Relaxed surfaces of AgC4N3 (Ima2)

Miller indices refer to the conventional cell with roughly a = 8.1 Å, b = 9.9 Å, c = 6.3 Å. A slab's termination, or an adsorbate's site, needn't be the most stable one. Unless it was free, the lattice is the bulk crystal's, which may come from another functional.

A (031) slab (10 Ag, 40 C and 30 N atoms), relaxed in r2SCAN+rVV10 with the first 32 atoms held:
80
Lattice="7.8713 0 0 -3.9357 10.6693 0 0 0 29.4684" pbc="T T F"
C 5.903 3.037 12.122
C -0.752 3.424 12.684
C 4.687 3.424 12.684
N 0.28 0.345 12.754
N 3.656 0.345 12.754
C 1.968 9.798 12.834
C 0.752 10.48 12.8
C 3.184 10.48 12.8
N 1.968 7.245 12.944
N -1.968 7.29 12.853
C 1.968 8.404 12.907
N 0.28 3.712 13.137
N 3.656 3.712 13.137
Ag 1.968 5.16 13.329
Ag 1.968 1.376 13.789
C -1.968 7.964 13.796
C -1.968 8.752 14.948
C -3.184 9.139 15.511
C -0.752 9.139 15.511
C -0.752 5.525 15.626
C 4.687 5.525 15.626
N 0.28 6.06 15.581
N 3.656 6.06 15.581
N 1.968 2.336 15.679
C 5.903 3.449 15.733
C 5.903 4.844 15.661
N 5.903 2.291 15.77
N 0.28 9.427 15.964
N 3.656 9.427 15.964
Ag 5.903 0.206 16.155
C 1.968 3.009 16.623
Ag 1.968 7.091 16.615
N 1.968 6.746 7.161
C 1.968 7.5 8.041
C 1.968 8.381 9.146
C 0.753 8.767 9.696
C 3.183 8.767 9.696
N -0.233 5.761 10.041
N 4.169 5.761 10.041
C 0.761 5.167 10.087
C 3.175 5.167 10.087
N -0.304 9 10.136
N 4.24 9 10.136
N 5.903 1.36 10.171
C 1.968 4.466 10.162
C 1.968 3.081 10.296
Ag -1.968 10.494 10.323
N 1.968 1.931 10.45
Ag -1.968 7.068 10.573
C 5.903 2.142 11.027
C 1.968 3.776 17.8
Ag 5.903 2.385 18.426
C 0.742 4.099 18.365
C 3.194 4.099 18.365
N -1.968 7.891 18.586
N 1.968 7.9 18.58
C -1.968 9.051 18.552
C -1.968 10.439 18.575
C 0.761 0.464 18.665
C 3.175 0.464 18.665
Ag -1.968 5.808 18.717
N -0.237 1.039 18.801
N 4.172 1.039 18.801
N -0.342 4.263 18.768
N 4.278 4.263 18.768
C 1.968 8.489 19.579
C 1.968 9.175 20.804
C 1.968 3.709 21.436
C 1.968 5.099 21.396
C 0.765 5.806 21.409
C 3.171 5.806 21.409
N -0.224 6.409 21.423
N 4.16 6.409 21.423
Ag -1.968 7.798 21.403
C 0.746 9.48 21.389
C 3.189 9.48 21.389
N 1.968 2.55 21.467
Ag 1.968 0.48 21.632
N -0.339 9.628 21.804
N 4.275 9.628 21.804
